Relaxed structures from a DFT study of O on As's site at the extrinsic stacking fault on (111) in GaAs (F-43m)

They can include metastable forms, forms that only their symmetry keeps from distorting, and reference structures, such as a clean host or a free molecule. Many lattices were held, and may come from another functional. Learned potentials proposed many of the starting structures, and made any amorphous part.

A periodic cell with the fault and a point defect at one site (83 As, 84 Ga and 1 O atoms, charge +1), relaxed in r2SCAN:
168
Lattice="12.0318 -6.9465 0 0 13.8931 0 0 0 22.9622" pbc="T T T"
Ga 2.048 3.431 0.047
Ga 5.976 3.431 0.047
As 10.026 -3.495 2.435
As 8.02 -0.014 2.436
As 10.028 3.451 2.434
As 0.004 6.918 2.437
As 4.011 6.935 2.422
As 8.018 6.917 2.437
As 1.997 10.382 2.424
As 6.025 10.382 2.424
As 0.002 13.88 2.436
As 4.011 -0.038 2.471
As 2.072 3.406 2.553
As 5.951 3.405 2.552
Ga 6.024 -1.205 3.232
Ga 10.023 -1.178 3.242
Ga 2.022 5.764 3.228
Ga 6.001 5.763 3.228
Ga 10.032 5.769 3.241
Ga 4.011 9.247 3.242
Ga 1.999 12.688 3.232
Ga 0 2.308 3.254
Ga 8.023 2.307 3.255
Ga 12.028 2.289 3.254
Ga 8.027 9.235 3.254
Ga 4.011 2.169 3.556
O 4.01 1.853 5.555
As 8.072 -4.609 5.711
As 2.034 -1.161 5.679
As 5.987 -1.161 5.679
As 10.031 -1.152 5.699
As 0.134 2.313 5.7
As 7.887 2.313 5.7
As 11.98 2.338 5.711
As 1.962 5.817 5.692
As 6.06 5.817 5.692
As 10.022 5.795 5.698
As 4.01 9.244 5.699
Ga 2.284 1.189 6.368
Ga 5.737 1.189 6.368
Ga 10.104 -5.786 6.539
Ga 8.023 -2.279 6.539
Ga 9.949 1.161 6.539
Ga 12.03 4.668 6.539
Ga 4.011 11.551 6.514
Ga 12.023 -2.327 6.554
Ga 8.031 4.619 6.553
Ga 1.973 8.151 6.55
Ga 6.048 8.151 6.55
Ga 4.011 5.063 6.693
As 2.069 1.198 8.881
As 5.952 1.198 8.881
As 10.042 -5.767 8.999
As 4.01 -2.315 8.981
As 8.013 -2.283 9
As 12.024 -2.295 9.01
As 10.011 1.179 8.999
As 8.029 4.651 9.01
As 1.995 8.132 9.012
As 6.026 8.132 9.011
As 0.008 11.61 9
As 4.011 4.662 9.066
Ga 8.035 -4.6 9.826
Ga 2.027 -1.117 9.78
Ga 5.993 -1.118 9.781
Ga 10.015 -1.133 9.831
Ga 0.037 2.322 9.78
Ga 4.01 2.304 9.846
Ga 7.983 2.322 9.779
Ga 12.018 2.347 9.826
Ga 1.974 5.826 9.848
Ga 6.047 5.826 9.847
Ga 10.038 5.813 9.831
Ga 4.01 9.277 9.835
As 2.01 -1.129 12.244
As 6.013 -1.129 12.244
As 0.02 2.315 12.244
As 8.003 2.315 12.244
As 8.028 -4.614 12.275
As 10.028 -1.144 12.279
As 4.012 2.338 12.286
As 12.027 2.333 12.274
As 2.004 5.806 12.292
As 6.02 5.806 12.291
As 10.027 5.802 12.278
As 4.012 9.277 12.28
Ga 10.044 -3.467 13.085
Ga 6.019 -3.447 13.086
Ga 0.006 0.009 13.1
Ga 4.011 0.012 13.096
Ga 8.017 0.009 13.1
Ga 12.027 0.018 13.108
Ga 1.999 3.485 13.105
Ga 6.024 3.485 13.105
Ga 10.01 3.479 13.085
Ga 4.011 6.964 13.113
Ga 8.027 6.964 13.108
Ga 2.004 10.446 13.086
As 6.02 -3.464 15.559
As 10.038 -3.475 15.559
As -0.001 -0.001 15.572
As 4.012 0.002 15.567
As 8.025 -0.001 15.573
As 2.006 3.474 15.573
As 6.019 3.474 15.572
As 10.019 3.471 15.559
As 0.003 6.95 15.575
As 8.022 6.95 15.575
As 4.012 6.951 15.581
As 2.005 10.429 15.559
Ga 8.026 -4.624 16.383
Ga 2.008 -1.154 16.393
Ga 6.018 -1.154 16.393
Ga 10.034 -1.163 16.395
Ga 0.003 2.313 16.396
Ga 4.013 2.316 16.391
Ga 8.022 2.314 16.396
Ga 2.007 5.788 16.397
Ga 6.018 5.788 16.396
Ga 10.023 5.783 16.394
Ga -0.001 9.269 16.383
Ga 4.013 9.273 16.385
As 4.012 2.306 18.849
As 0.001 9.257 18.84
As 4.013 9.263 18.845
As 8.024 9.257 18.84
As 6.018 -1.163 18.853
As 10.041 -1.175 18.858
As 0.001 2.304 18.855
As 8.023 2.304 18.855
As 2.009 5.777 18.855
As 6.016 5.777 18.855
As 10.016 5.772 18.857
As 2.006 12.73 18.852
Ga 4.013 -2.317 19.675
Ga 8.026 -2.323 19.664
Ga 10.033 1.145 19.662
Ga 2.008 1.151 19.671
Ga 6.016 1.152 19.671
Ga 0.017 4.611 19.692
Ga 4.012 4.616 19.673
Ga 8.008 4.611 19.692
Ga 12.03 4.623 19.664
Ga 2.008 8.098 19.654
Ga 6.018 8.098 19.654
Ga 10.024 8.091 19.662
As 8.029 -2.332 22.122
As 2.006 1.141 22.136
As 6.017 1.141 22.136
As 10.033 1.137 22.122
As 4.012 4.61 22.14
As 12.027 4.614 22.122
As 2.006 8.088 22.112
As 6.019 8.088 22.112
As 10.023 8.083 22.122
As 4.012 11.572 22.14
As 0.032 4.595 22.166
As 7.992 4.594 22.166
Ga 10.032 -3.495 22.939
Ga 8.028 -0.018 22.941
Ga 10.024 3.452 22.939
Ga 0.007 6.925 22.939
Ga 4.013 6.934 22.925
Ga 8.018 6.925 22.938
Ga 12.028 6.928 22.941
Ga 2.003 10.4 22.929
Ga 6.022 10.4 22.929
Ga 4.012 0 22.958

A periodic cell with the fault and a point defect at one site (83 As, 84 Ga and 1 O atoms, charge +1), relaxed in r2SCAN:
168
Lattice="12.0318 -6.9465 0 0 13.8931 0 0 0 22.9622" pbc="T T T"
As 10.023 -3.472 2.425
As 4.011 -0.006 2.426
As 8.026 -0.003 2.428
As 12.029 0.002 2.425
As 2.001 3.476 2.426
As 6.021 3.476 2.426
As 10.031 3.475 2.426
As 8.025 6.948 2.426
As 12.028 6.944 2.428
As 4.011 6.951 2.428
As 2.006 10.415 2.426
As 6.017 10.415 2.426
Ga 8.022 -4.631 3.248
Ga 12.027 -4.632 3.235
Ga 6.02 -1.162 3.235
Ga 10.028 -1.159 3.248
Ga 4.011 2.315 3.218
Ga 8.027 2.315 3.235
Ga 2.004 5.794 3.235
Ga 6.019 5.794 3.235
Ga 10.026 5.788 3.248
Ga 0.001 9.262 3.247
Ga 4.011 9.263 3.248
Ga 2.003 12.731 3.235
As 8.022 -4.632 5.71
As 12.021 -4.628 5.695
As 6.019 -1.17 5.695
As 10.024 -1.157 5.709
As 4.011 2.315 5.683
As 8.033 2.319 5.695
As 1.997 5.796 5.695
As 6.025 5.796 5.695
As 10.03 5.79 5.709
As 0.001 9.261 5.71
As 4.011 9.258 5.709
As 2.004 12.723 5.695
Ga 10.026 -5.789 6.536
Ga 4.012 -2.317 6.521
Ga 8.023 -2.318 6.536
Ga 1.996 1.152 6.476
Ga 6.027 1.152 6.476
Ga 10.029 1.158 6.536
Ga 0 4.632 6.521
Ga 4.011 4.642 6.476
Ga 8.024 4.631 6.52
Ga 2.005 8.105 6.536
Ga 6.018 8.105 6.536
Ga 0.001 11.575 6.536
As 10.032 -5.784 9.013
As 8.014 -2.315 9.013
As 12.024 -2.312 8.992
As 1.959 1.13 8.976
As 6.063 1.13 8.975
As 10.022 1.163 9.013
As 8.029 4.635 8.992
As 4.011 4.684 8.976
As 2.003 8.097 9.013
As 6.019 8.096 9.013
As 0.008 11.578 9.013
As 4.011 11.568 8.992
Ga 4.011 2.315 9.351
Ga 8.021 -4.632 9.84
Ga 12.024 -4.608 9.839
Ga 6 -1.178 9.839
Ga 10.021 -1.155 9.825
Ga 8.03 2.338 9.839
Ga 1.981 5.783 9.839
Ga 6.041 5.783 9.839
Ga 10.032 5.791 9.825
Ga 0 9.261 9.84
Ga 4.011 9.255 9.825
Ga 2.022 12.716 9.839
As 8.022 -4.633 12.291
As 10.046 -1.17 12.272
As 2.065 -1.037 12.285
As 5.958 -1.039 12.285
As 0.135 2.305 12.285
As 7.888 2.305 12.285
As 2.081 5.676 12.285
As 5.941 5.676 12.285
As 10.008 5.777 12.272
As 0.001 9.261 12.291
As 4.011 9.283 12.272
O 4.013 2.314 12.74
Ga 10.094 -3.49 13.103
Ga 5.996 -3.409 13.103
Ga 8.034 -0.009 13.089
Ga 4.012 0.326 13.127
Ga 2.291 3.307 13.126
Ga 5.733 3.308 13.127
Ga 9.96 3.457 13.103
Ga 0.047 6.895 13.103
Ga 7.975 6.895 13.104
Ga 12.019 6.938 13.089
Ga 4.011 6.96 13.089
Ga 2.026 10.485 13.103
As 6.016 -3.459 15.565
As 10.041 -3.481 15.565
As 4.011 0.048 15.581
As 8.033 -0.007 15.557
As 2.048 3.448 15.58
As 5.975 3.448 15.581
As 10.013 3.466 15.565
As 0.013 6.937 15.565
As 8.009 6.937 15.565
As 12.021 6.939 15.557
As 4.011 6.959 15.557
As 2.007 10.435 15.565
Ga 8.022 -4.632 16.374
Ga 10.037 -1.164 16.386
Ga 2.002 -1.143 16.379
Ga 6.021 -1.144 16.379
Ga 0.011 2.304 16.379
Ga 8.012 2.304 16.379
Ga 2.021 5.785 16.379
Ga 6.001 5.785 16.379
Ga 10.018 5.783 16.387
Ga 0.001 9.262 16.374
Ga 4.012 9.273 16.386
Ga 4.011 2.315 16.493
As 8.021 -4.632 18.83
As 2.009 -1.153 18.836
As 6.013 -1.153 18.836
As 10.028 -1.159 18.838
As 0.006 2.315 18.836
As 8.015 2.315 18.836
As 2.008 5.783 18.836
As 6.013 5.783 18.836
As 10.025 5.787 18.838
As 0 9.261 18.83
As 4.011 9.263 18.838
As 4.011 2.315 18.916
Ga 10.028 -5.787 19.65
Ga 8.02 -2.316 19.65
Ga 10.026 1.159 19.65
Ga 2.005 8.102 19.65
Ga 6.017 8.102 19.65
Ga 0.003 11.577 19.65
Ga 4.011 -2.315 19.656
Ga 1.995 1.151 19.68
Ga 6.027 1.151 19.68
Ga 0.001 4.63 19.656
Ga 4.011 4.643 19.68
Ga 8.021 4.63 19.656
As 10.027 -5.788 22.108
As 8.02 -2.316 22.108
As 12.03 -2.315 22.113
As 2 1.154 22.13
As 6.021 1.154 22.13
As 10.026 1.158 22.108
As 4.011 4.637 22.13
As 8.023 4.631 22.113
As 2.005 8.103 22.108
As 6.017 8.103 22.108
As 0.002 11.577 22.108
As 4.011 11.575 22.113
Ga 10.024 -3.473 22.927
Ga 4.011 -0.004 22.931
Ga 8.028 -0.004 22.933
Ga 2.002 3.475 22.931
Ga 6.019 3.475 22.931
Ga 10.029 3.473 22.927
Ga -0.001 6.948 22.927
Ga 8.023 6.948 22.927
Ga 12.026 6.943 22.933
Ga 4.011 6.953 22.933
Ga 2.005 10.417 22.927
Ga 6.017 10.417 22.927

A periodic cell with the fault and a point defect at one site (83 As, 84 Ga and 1 O atoms, charge +1), relaxed in r2SCAN:
168
Lattice="12.0318 -6.9465 0 0 13.8931 0 0 0 22.9622" pbc="T T T"
As 10.037 -3.485 2.441
As 4.017 -0.007 2.437
As 8.028 -0.007 2.43
As 2.011 3.467 2.439
As 6.022 3.466 2.437
As 10.032 3.466 2.43
As 0.013 6.938 2.441
As 4.016 6.941 2.439
As 8.017 6.932 2.442
As 2.013 10.426 2.443
As 6.023 10.414 2.431
As 0.004 13.886 2.439
Ga 10.035 -1.165 3.245
Ga 4.018 2.309 3.246
Ga 0.01 9.258 3.247
Ga 8.027 9.252 3.247
Ga 2.012 -1.151 3.271
Ga 6.025 -1.163 3.254
Ga 0.015 2.302 3.268
Ga 8.028 2.306 3.254
Ga 2.022 5.778 3.268
Ga 6.011 5.775 3.271
Ga 10.03 5.78 3.251
Ga 4.018 9.259 3.251
As 6.03 -1.165 5.718
As 10.04 -1.169 5.701
As 2.021 -1.146 5.739
As 0.034 2.295 5.738
As 4.031 2.301 5.711
As 8.032 2.303 5.718
As 2.037 5.765 5.738
As 6.011 5.765 5.739
As 10.039 5.777 5.708
As 8.035 9.245 5.705
As 0.019 9.254 5.705
As 4.025 9.253 5.709
Ga 10.045 -5.8 6.529
Ga 8.038 -2.332 6.519
Ga 10.047 1.147 6.519
Ga 6.021 1.152 6.547
Ga 0.013 4.621 6.522
Ga 8.035 4.622 6.534
Ga 2.022 8.091 6.529
Ga 6.029 8.09 6.529
Ga 0.016 11.57 6.529
Ga 4.024 11.566 6.534
Ga 2.058 1.167 6.601
Ga 4.027 4.576 6.601
As 4.023 -2.322 9.005
As 8.05 -2.344 8.991
As 6.048 1.136 9.037
As 10.063 1.142 8.99
As 0.008 4.623 8.994
As 8.03 4.618 9.005
As 2.032 8.085 9.004
As 6.032 8.092 9
As 10.053 8.086 9.004
As 0.016 11.564 9
As 2.095 1.178 9.12
As 4.034 4.537 9.12
Ga 6.053 -1.191 9.802
Ga 10.038 -1.168 9.814
Ga 0.027 2.313 9.798
Ga 8.065 2.294 9.801
Ga 2.017 5.761 9.798
Ga 6.022 5.783 9.823
Ga 10.039 5.769 9.813
Ga 0.025 9.25 9.82
Ga 8.041 9.24 9.82
Ga 4.03 9.255 9.813
Ga 2.01 12.727 9.823
Ga 4.136 2.239 10.122
O 4.406 2.082 12.12
As 6.033 -1.137 12.246
As 8.008 2.285 12.246
As 11.985 -4.659 12.259
As 10.041 -1.17 12.268
As 2.073 -1.046 12.267
As 5.95 5.668 12.266
As 2.002 5.839 12.259
As 10.023 5.792 12.266
As 7.976 9.225 12.275
As 0.006 9.315 12.275
As 4.004 9.258 12.267
Ga 4.121 0.253 12.934
Ga 5.847 3.244 12.933
Ga 9.969 -3.482 13.116
Ga 8.044 -0.017 13.081
Ga 12.007 0.049 13.116
Ga 9.995 3.489 13.105
Ga 4.025 6.946 13.119
Ga 7.979 6.877 13.105
Ga 5.984 10.434 13.105
Ga 2.041 10.485 13.104
Ga 0.004 13.875 13.12
Ga 1.629 3.687 13.26
As 4.007 0.073 15.448
As 5.948 3.435 15.447
As 8.021 -0.003 15.547
As 5.992 -3.453 15.566
As 9.997 -3.472 15.577
As 12.013 0.021 15.577
As 1.977 3.487 15.633
As 9.994 3.479 15.566
As 7.995 6.941 15.565
As 12.01 6.947 15.576
As 3.997 6.961 15.575
As 1.994 10.441 15.565
Ga 2.017 -1.124 16.344
Ga 5.993 -1.121 16.347
Ga 7.975 2.314 16.346
Ga 5.99 5.758 16.344
Ga 11.983 -4.642 16.415
Ga 10.014 -1.153 16.4
Ga 4.019 2.308 16.412
Ga 12.011 2.341 16.392
Ga 1.988 5.833 16.415
Ga 10 5.789 16.397
Ga 3.995 9.282 16.397
Ga 7.987 9.263 16.392
As 10.013 -1.153 18.848
As 2.013 -1.143 18.811
As 5.995 -1.143 18.812
As 7.995 2.322 18.812
As 12.02 2.327 18.843
As 6.004 5.77 18.811
As 10.014 5.793 18.847
As 3.999 9.267 18.847
As 8.002 9.262 18.843
As 12.012 -4.628 18.862
As 3.99 2.324 18.854
As 1.991 5.8 18.862
Ga 6.002 8.091 19.649
Ga 0.002 11.593 19.649
Ga 4.005 -2.307 19.657
Ga 7.999 -2.308 19.651
Ga 12.016 -2.309 19.674
Ga 1.991 1.156 19.668
Ga 6.005 1.162 19.659
Ga 10.007 1.169 19.65
Ga 4.003 4.641 19.668
Ga 8.008 4.627 19.657
Ga 1.992 8.119 19.674
Ga 10.005 8.105 19.674
As 4.01 -2.314 22.114
As 8.015 -2.316 22.111
As 12.027 -2.316 22.127
As 2.002 1.156 22.123
As 6.011 1.157 22.116
As 10.021 1.158 22.111
As 4.008 4.63 22.123
As 8.017 4.626 22.114
As 2.002 8.11 22.129
As 6.01 8.095 22.11
As 10.017 8.1 22.129
As 0.002 11.582 22.11
Ga 10.022 -3.476 22.942
Ga 4.009 -0.002 22.94
Ga 8.018 -0.001 22.933
Ga 12.03 0.001 22.942
Ga 2.003 3.472 22.941
Ga 6.015 3.471 22.94
Ga 10.027 3.473 22.931
Ga 4.008 6.945 22.943
Ga 8.011 6.938 22.944
Ga 12.029 6.946 22.943
Ga 2.005 10.428 22.944
Ga 6.014 10.415 22.931

A periodic cell with the fault and a point defect at one site (83 As, 84 Ga and 1 O atoms, charge +1), relaxed in r2SCAN:
168
Lattice="12.0318 -6.9465 0 0 13.8931 0 0 0 22.9622" pbc="T T T"
As 6.007 -3.464 2.446
As 10.02 -3.478 2.434
As 4.003 -0.004 2.441
As 8.015 -0.004 2.443
As 1.997 3.469 2.441
As 6.009 3.469 2.443
As 10.014 3.464 2.445
As 0.003 6.935 2.446
As 4.004 6.944 2.443
As 8.007 6.941 2.445
As 12.024 6.942 2.434
As 1.997 10.417 2.434
Ga 4.002 2.311 3.25
Ga 10.018 5.784 3.249
Ga 12.024 -4.638 3.258
Ga 10.022 -1.164 3.255
Ga 6.009 -1.148 3.275
Ga 8.005 2.305 3.272
Ga 12.025 2.308 3.251
Ga 2.01 5.778 3.275
Ga 5.998 5.78 3.272
Ga 4.003 9.262 3.254
Ga 8.011 9.26 3.251
Ga 1.995 12.733 3.258
As 12.019 -4.641 5.722
As 10.012 -1.167 5.712
As 5.998 -1.144 5.743
As 3.988 2.303 5.715
As 7.985 2.298 5.742
As 12.016 2.301 5.709
As 2.008 5.767 5.743
As 5.982 5.767 5.742
As 10.011 5.78 5.705
As 3.995 9.255 5.712
As 8 9.256 5.709
As 1.99 12.73 5.722
Ga 8.004 -2.321 6.532
Ga 12.016 -2.323 6.538
Ga 10.007 1.148 6.533
Ga 8.007 4.623 6.525
Ga 12.014 4.617 6.523
Ga 1.992 8.092 6.533
Ga 5.998 8.093 6.533
Ga 10.005 8.096 6.523
Ga 3.997 11.568 6.538
Ga 1.999 1.154 6.551
Ga 5.962 1.169 6.605
Ga 3.993 4.578 6.605
As 8.003 -2.327 9.004
As 12.02 -2.327 9.009
As 1.97 1.137 9.04
As 9.997 1.141 9.008
As 8.01 4.624 8.998
As 12 4.603 8.994
As 1.986 8.093 9.004
As 5.987 8.086 9.008
As 9.987 8.09 8.994
As 3.996 11.572 9.009
As 5.924 1.18 9.124
As 3.984 4.538 9.124
Ga 11.985 -4.651 9.805
Ga 6.008 -1.165 9.827
Ga 10.011 -1.176 9.817
Ga 7.991 2.315 9.802
Ga 12.008 2.295 9.824
Ga 1.996 5.784 9.827
Ga 6.001 5.762 9.802
Ga 10.012 5.78 9.817
Ga 3.987 9.257 9.817
Ga 7.992 9.251 9.824
Ga 1.965 12.703 9.806
Ga 3.881 2.239 10.125
O 3.61 2.08 12.124
As 1.986 -1.136 12.25
As 0.011 2.285 12.25
As 8.013 -4.578 12.279
As 10.028 -1.155 12.27
As 5.946 -1.046 12.27
As 8.067 2.289 12.263
As 2.069 5.669 12.27
As 6.017 5.838 12.263
As 10.01 5.777 12.271
As 0.043 9.225 12.279
As 4.015 9.259 12.27
Ga 3.897 0.253 12.937
Ga 2.171 3.244 12.937
Ga 10.055 -3.458 13.108
Ga 5.978 -3.408 13.108
Ga 8.014 -0.018 13.123
Ga 10.082 3.465 13.12
Ga 0.04 6.878 13.108
Ga 3.994 6.946 13.123
Ga 12.007 6.93 13.086
Ga 8.043 6.996 13.12
Ga 2.034 10.434 13.108
Ga 6.391 3.688 13.265
As 4.013 0.074 15.451
As 2.072 3.435 15.451
As 6.026 -3.452 15.569
As 10.058 -3.467 15.57
As 8.042 0.001 15.579
As 6.044 3.488 15.638
As 10.056 3.475 15.581
As 0.025 6.942 15.569
As 4.024 6.961 15.579
As 8.039 6.968 15.581
As 2.028 10.441 15.57
As -0.001 13.89 15.551
Ga 6.004 -1.124 16.348
Ga 2.03 5.758 16.348
Ga 8.041 -4.605 16.396
Ga 10.053 -1.158 16.401
Ga 2.028 -1.12 16.35
Ga 0.046 2.314 16.35
Ga 4.002 2.308 16.416
Ga 8.071 2.304 16.419
Ga 6.032 5.834 16.419
Ga 10.039 5.794 16.404
Ga 0.034 9.263 16.396
Ga 4.026 9.282 16.401
As 8.032 -4.618 18.847
As 2.026 -1.142 18.816
As 6.007 -1.142 18.815
As 0.025 2.323 18.816
As 2.016 5.771 18.815
As 0.018 9.263 18.847
As 10.038 -1.153 18.851
As 4.03 2.325 18.858
As 8.04 2.319 18.866
As 6.029 5.801 18.866
As 10.039 5.795 18.851
As 4.022 9.267 18.851
Ga 10.046 -5.776 19.654
Ga 4.016 -2.306 19.661
Ga 8.019 -2.299 19.653
Ga 2.016 1.162 19.663
Ga 6.03 1.157 19.672
Ga 10.048 1.159 19.678
Ga 0.012 4.629 19.661
Ga 4.018 4.642 19.672
Ga 8.036 4.639 19.678
Ga 2.019 8.092 19.653
Ga 6.029 8.12 19.678
Ga 0.022 11.586 19.655
As 10.03 -5.786 22.115
As 4.011 -2.312 22.118
As 8.018 -2.309 22.114
As 2.009 1.16 22.12
As 6.018 1.158 22.127
As 10.035 1.155 22.133
As 0.003 4.629 22.118
As 4.012 4.632 22.127
As 8.025 4.633 22.131
As 2.01 8.097 22.114
As 6.018 8.112 22.133
As 0.005 11.579 22.115
Ga 6.015 -3.463 22.948
Ga 10.025 -3.471 22.935
Ga 0.003 0.001 22.937
Ga 4.011 0 22.944
Ga 8.023 0.001 22.947
Ga 2.006 3.473 22.944
Ga 6.018 3.474 22.946
Ga 10.03 3.472 22.947
Ga 0.009 6.94 22.948
Ga 4.013 6.947 22.947
Ga 8.022 6.95 22.946
Ga 2.007 10.417 22.935

A periodic cell with the fault and a point defect at one site (83 As, 84 Ga and 1 O atoms, charge +1), relaxed in r2SCAN:
168
Lattice="12.0318 -6.9465 0 0 13.8931 0 0 0 22.9622" pbc="T T T"
As 10.019 -3.469 2.429
As 4.019 -0.005 2.42
As 8.03 -0.003 2.429
As 12.031 0.008 2.429
As 2.006 3.481 2.42
As 6.025 3.477 2.429
As 10.02 3.467 2.429
As 8.013 6.943 2.429
As 12.025 6.942 2.42
As 4.013 6.955 2.429
As 2.006 10.41 2.429
As 6.023 10.413 2.429
Ga 12.029 -4.629 3.205
Ga 6.028 -1.164 3.234
Ga 4.015 2.317 3.205
Ga 2.006 5.801 3.234
Ga 10.016 5.782 3.234
Ga 2.006 12.731 3.205
Ga 10.036 -1.156 3.256
Ga 8.019 2.306 3.256
Ga 12.026 2.322 3.256
Ga 6.008 5.791 3.256
Ga 4.018 9.268 3.256
Ga 8.025 9.253 3.256
As 11.989 -4.606 5.695
As 6.036 -1.17 5.692
As 10.039 -1.159 5.718
As 4.055 2.34 5.694
As 8.015 2.305 5.718
As 12.027 2.326 5.718
As 2.006 5.811 5.692
As 6.004 5.787 5.718
As 10.007 5.777 5.692
As 4.016 9.273 5.718
As 8.029 9.251 5.718
As 2.006 12.684 5.695
Ga 2.006 1.157 6.098
Ga 4.048 -2.306 6.549
Ga 8.039 -2.325 6.537
Ga 6.027 1.121 6.549
Ga 10.027 1.157 6.547
Ga 8.005 4.621 6.537
Ga 11.996 4.64 6.549
Ga 0.027 4.657 6.549
Ga 3.985 4.657 6.549
Ga 2.006 8.123 6.537
Ga 6.017 8.104 6.547
Ga 10.018 8.068 6.549
As 10.158 -5.801 9.01
As 8.036 -2.325 9.002
As 3.955 -2.197 9.01
As 5.885 1.146 9.01
As 10.026 1.157 9.013
As 0.076 4.522 9.01
As 3.936 4.522 9.01
As 8.007 4.622 9.002
As 2.006 8.121 9.002
As 6.016 8.103 9.013
As 0.056 11.696 9.01
O 2.006 1.156 9.466
Ga 8.085 -4.648 9.823
Ga 6.024 -1.164 9.824
Ga 10.072 -1.206 9.823
Ga 2.005 -0.835 9.839
Ga 0.281 2.152 9.839
Ga 3.729 2.152 9.839
Ga 7.957 2.299 9.823
Ga 5.97 5.74 9.823
Ga 2.005 5.798 9.824
Ga 10.018 5.783 9.824
Ga 0.018 9.324 9.823
Ga 3.992 9.324 9.823
As 6.013 -1.156 12.275
As 10.039 -1.162 12.269
As 2.006 -1.114 12.278
As 0.039 2.293 12.278
As 3.972 2.293 12.278
As 8.013 2.306 12.269
As 12.029 2.327 12.269
As 2.006 5.784 12.275
As 6.004 5.785 12.269
As 10.03 5.79 12.275
As 4.014 9.273 12.269
As 8.03 9.253 12.269
Ga 6.024 -3.47 13.094
Ga 10.04 -3.482 13.07
Ga 4.014 -0.003 13.137
Ga 8.022 -0.01 13.094
Ga 2.006 3.476 13.137
Ga 6.003 3.465 13.069
Ga 10.018 3.477 13.094
Ga 8.021 6.937 13.094
Ga 12.028 6.944 13.137
Ga 0.008 6.951 13.094
Ga 4.003 6.951 13.094
Ga 2.005 10.434 13.07
As 10.038 -3.48 15.545
As 6.005 3.466 15.545
As 2.006 10.432 15.546
As 6.022 -3.475 15.561
As 4.015 -0.003 15.593
As 8.026 -0.005 15.561
As 2.006 3.477 15.593
As 10.021 3.471 15.561
As 8.018 6.942 15.561
As 12.028 6.944 15.593
As 0.002 6.952 15.561
As 4.009 6.952 15.561
Ga 8.029 -4.633 16.375
Ga 6.026 -1.163 16.391
Ga 10.033 -1.163 16.375
Ga -0.001 2.316 16.398
Ga 4.013 2.316 16.398
Ga 8.015 2.313 16.375
Ga 2.006 5.799 16.391
Ga 6.011 5.783 16.375
Ga 10.018 5.783 16.391
Ga 0.003 9.269 16.375
Ga 4.01 9.269 16.375
Ga 2.006 12.733 16.398
As 8.024 -4.631 18.832
As 6.02 -1.161 18.845
As 10.028 -1.161 18.832
As 8.019 2.315 18.833
As 2.006 5.793 18.845
As 6.015 5.786 18.833
As 10.023 5.786 18.845
As 0.002 9.264 18.833
As 4.009 9.264 18.833
As 12.03 -4.63 18.85
As 4.013 2.316 18.85
As 2.006 12.732 18.85
Ga 10.027 1.157 19.644
Ga 6.017 8.104 19.644
Ga 4.014 -2.318 19.658
Ga 8.026 -2.318 19.656
Ga 2.006 1.157 19.657
Ga 6.02 1.156 19.658
Ga 0 4.634 19.658
Ga 4.012 4.634 19.658
Ga 8.018 4.628 19.656
Ga 12.03 4.628 19.658
Ga 2.006 8.109 19.656
Ga 10.024 8.102 19.658
As 8.023 -2.317 22.115
As 2.006 1.157 22.115
As 6.021 1.156 22.116
As 10.027 1.157 22.105
As -0.001 4.635 22.116
As 4.013 4.635 22.116
As 8.02 4.63 22.115
As 12.029 4.627 22.116
As 2.006 8.105 22.115
As 6.016 8.104 22.105
As 10.023 8.103 22.116
As 4.014 11.574 22.116
Ga 10.028 -3.474 22.928
Ga 4.014 -0.002 22.92
Ga 8.028 -0.001 22.93
Ga 12.031 0.005 22.93
Ga 2.006 3.476 22.92
Ga 6.016 3.473 22.928
Ga 10.024 3.468 22.93
Ga 8.016 6.945 22.93
Ga 12.03 6.945 22.92
Ga 4.014 6.952 22.93
Ga 2.006 10.42 22.928
Ga 6.02 10.415 22.93
